Relaxed point defects in SrSc2O4 (Cmcm)

Each is one defect in a periodic cell, named by the atoms that it adds and removes. Nearby atoms may have rearranged, and its site needn't be the most stable one. Unless it was free, the lattice is the bulk crystal's, which may come from another functional.

Mg in place of one Sc atom (MgO40Sc19Sr10, charge -1), loosely relaxed in r2SCAN:
70
Lattice="-7.9484 -5.2233 0 7.9484 -5.2233 0 0 0 10.5999" pbc="T T T"
O 0.001 -0.002 -0.001
Sc -3.123 -6.638 0.745
Sc 3.13 -6.639 0.744
Sc -1.604 -1.408 0.742
Sc 1.606 -1.406 0.74
Mg 0.011 -6.674 0.756
O -1.619 -8 1.11
O 1.625 -8.001 1.113
O -3.181 -2.744 1.109
O 0.003 -2.749 1.111
O 3.186 -2.743 1.108
Sr 0.003 -9.227 2.609
O -6.364 -5.882 2.648
O 0.004 -5.907 2.646
O 6.369 -5.881 2.648
Sr -4.764 -4.052 2.641
Sr -1.578 -4.079 2.622
Sr 1.584 -4.079 2.624
Sr 4.767 -4.05 2.642
O -3.182 -5.895 2.658
O 3.187 -5.896 2.658
O -1.597 -7.975 4.193
O 1.601 -7.975 4.193
O 0.002 -2.753 4.185
O -3.17 -2.749 4.189
O 3.174 -2.749 4.189
Sc 0.002 -6.624 4.508
Sc 3.183 -6.635 4.55
Sc -1.582 -1.405 4.539
Sc 1.587 -1.405 4.538
Sc -3.179 -6.635 4.55
O -4.768 -5.223 5.298
O -1.589 -5.22 5.297
O 1.593 -5.22 5.298
O 4.771 -5.225 5.301
O 0.002 -0.004 5.306
Sc 3.181 -3.816 6.049
Sc -1.581 -9.035 6.054
Sc 1.584 -9.035 6.055
Sc -3.176 -3.816 6.05
Sc 0.001 -3.815 6.051
O -3.18 -7.696 6.412
O 0.002 -7.697 6.409
O 3.185 -7.697 6.411
O -1.586 -2.474 6.407
O 1.59 -2.474 6.407
O -6.36 -4.558 7.945
O -3.178 -4.555 7.944
O 3.182 -4.554 7.944
O 6.362 -4.558 7.945
Sr -4.769 -6.39 7.962
Sr -1.582 -6.396 7.967
Sr 1.586 -6.399 7.971
Sr 4.773 -6.391 7.963
O 0.002 -4.549 7.954
Sr 0.001 -1.179 7.971
O -3.175 -7.692 9.483
O 0.002 -7.686 9.507
O 3.18 -7.692 9.483
O -1.586 -2.478 9.491
O 1.592 -2.478 9.492
Sc -1.569 -9.016 9.864
Sc 1.58 -9.018 9.866
Sc 0.003 -3.852 9.885
Sc -3.172 -3.824 9.864
Sc 3.181 -3.825 9.864
O -4.778 -5.223 10.589
O -1.629 -5.197 10.585
O 1.628 -5.201 10.592
O 4.779 -5.226 10.593

Mg in place of one Sc atom (MgO40Sc19Sr10, charge +1), loosely relaxed in r2SCAN:
70
Lattice="-7.9484 -5.2233 0 7.9484 -5.2233 0 0 0 10.5999" pbc="T T T"
O 0.002 -10.41 0.023
O 1.63 -5.194 0.006
O 4.846 -5.172 0.047
Mg 0.199 -6.616 0.487
Sc 3.187 -6.644 0.748
Sc 1.595 -1.395 0.743
Sc -3.189 -6.496 0.768
Sc -1.579 -1.384 0.757
O 1.665 -7.977 1.072
O 0.017 -2.753 1.109
O -3.152 -2.733 1.112
O 3.207 -2.717 1.137
O -1.337 -7.43 1.563
O -0.463 -6.485 2.394
Sr 0.048 -9.235 2.62
O -6.36 -5.899 2.647
O 6.373 -5.854 2.649
Sr -1.591 -4.074 2.599
Sr 1.594 -4.016 2.612
O 3.119 -5.869 2.656
O -3.23 -5.835 2.682
Sr 4.768 -4.064 2.672
Sr -4.788 -4.022 2.652
O -1.643 -8.027 4.239
O 1.556 -7.969 4.203
O -0.009 -2.781 4.152
O 3.16 -2.769 4.177
O -3.185 -2.749 4.161
Sc 3.155 -6.629 4.547
Sc -1.593 -1.426 4.523
Sc 1.568 -1.409 4.541
Sc -0.06 -6.734 4.642
Sc -3.222 -6.636 4.554
O 1.523 -5.254 5.241
O -1.581 -5.253 5.253
O -4.784 -5.235 5.306
O 4.747 -5.233 5.294
O -0.004 -0.022 5.302
Sc -1.632 -9.077 6.03
Sc -3.187 -3.819 6.023
Sc -0.013 -3.841 6.018
Sc 1.594 -9.079 6.063
Sc 3.167 -3.807 6.062
O -3.199 -7.708 6.432
O -0.031 -7.714 6.41
O 3.165 -7.708 6.388
O -1.595 -2.494 6.376
O 1.584 -2.496 6.391
Sr 1.601 -6.381 7.942
Sr 4.761 -6.427 7.911
O 6.369 -4.615 7.931
O -3.181 -4.536 7.925
O 0.011 -4.547 7.937
Sr 0.026 -1.228 7.909
Sr -4.751 -6.395 7.971
Sr -1.592 -6.371 7.986
O -6.357 -4.575 7.951
O 3.208 -4.538 7.971
O -0.002 -7.726 9.472
O 3.2 -7.665 9.469
O 1.626 -2.465 9.499
O -1.562 -2.433 9.478
O -3.044 -7.714 9.636
Sc -1.519 -9.113 9.718
Sc -3.126 -3.778 9.825
Sc 1.635 -9.022 9.855
Sc 0.011 -3.81 9.851
Sc 3.217 -3.808 9.891
O -1.616 -5.14 10.546
O -4.739 -5.222 10.59

Mg in place of one Sc atom (MgO40Sc19Sr10, atomic moments summing to 0.9 μB), relaxed in r2SCAN:
70
Lattice="-7.9484 -5.2233 0 7.9484 -5.2233 0 0 0 10.5999" pbc="T T T"
O 0.003 -0.002 0.001
Sc -3.13 -6.633 0.745
Sc 3.137 -6.629 0.746
Sc -1.598 -1.407 0.747
Sc 1.603 -1.408 0.747
Mg 0.006 -6.664 0.753
O -1.61 -7.994 1.113
O 1.615 -7.994 1.112
O 0.002 -2.753 1.114
O -3.183 -2.745 1.112
O 3.188 -2.744 1.111
Sr 0.001 -9.235 2.61
Sr -4.76 -4.053 2.641
Sr -1.575 -4.074 2.632
Sr 1.584 -4.073 2.632
Sr 4.765 -4.052 2.645
O -6.361 -5.884 2.651
O -3.176 -5.902 2.661
O 0.002 -5.916 2.651
O 3.181 -5.904 2.66
O 6.366 -5.886 2.651
O -1.591 -7.968 4.194
O 1.595 -7.964 4.192
O 0.003 -2.75 4.187
O -3.174 -2.746 4.191
O 3.179 -2.745 4.191
Sc 0.003 -6.611 4.523
Sc -1.579 -1.406 4.543
Sc 1.587 -1.405 4.543
Sc -3.18 -6.628 4.559
Sc 3.19 -6.625 4.558
O -4.767 -5.222 5.3
O -1.59 -5.219 5.304
O 1.593 -5.22 5.302
O 4.771 -5.224 5.302
O 0.002 -0.001 5.305
Sc 1.588 -9.047 6.05
Sc -3.172 -3.818 6.049
Sc -1.587 -9.045 6.052
Sc 0.002 -3.815 6.054
Sc 3.176 -3.818 6.051
O -3.177 -7.7 6.414
O 0.002 -7.703 6.411
O 3.179 -7.702 6.412
O -1.587 -2.474 6.41
O 1.591 -2.474 6.41
O -6.36 -4.548 7.947
O -3.183 -4.549 7.946
O 3.187 -4.549 7.947
O 6.368 -4.549 7.949
Sr -4.77 -6.396 7.963
Sr -1.583 -6.39 7.975
Sr 1.588 -6.39 7.973
Sr 4.775 -6.393 7.963
O 0.002 -4.545 7.956
Sr 0.002 -1.185 7.969
O -3.169 -7.692 9.487
O 0.005 -7.692 9.509
O 3.177 -7.692 9.487
O -1.585 -2.476 9.496
O 1.592 -2.478 9.497
Sc -1.575 -9.029 9.867
Sc 1.588 -9.031 9.868
Sc 0.004 -3.854 9.886
Sc -3.166 -3.823 9.863
Sc 3.178 -3.823 9.863
O -4.777 -5.223 10.595
O -1.63 -5.198 10.593
O 1.632 -5.201 10.594
O 4.78 -5.225 10.597
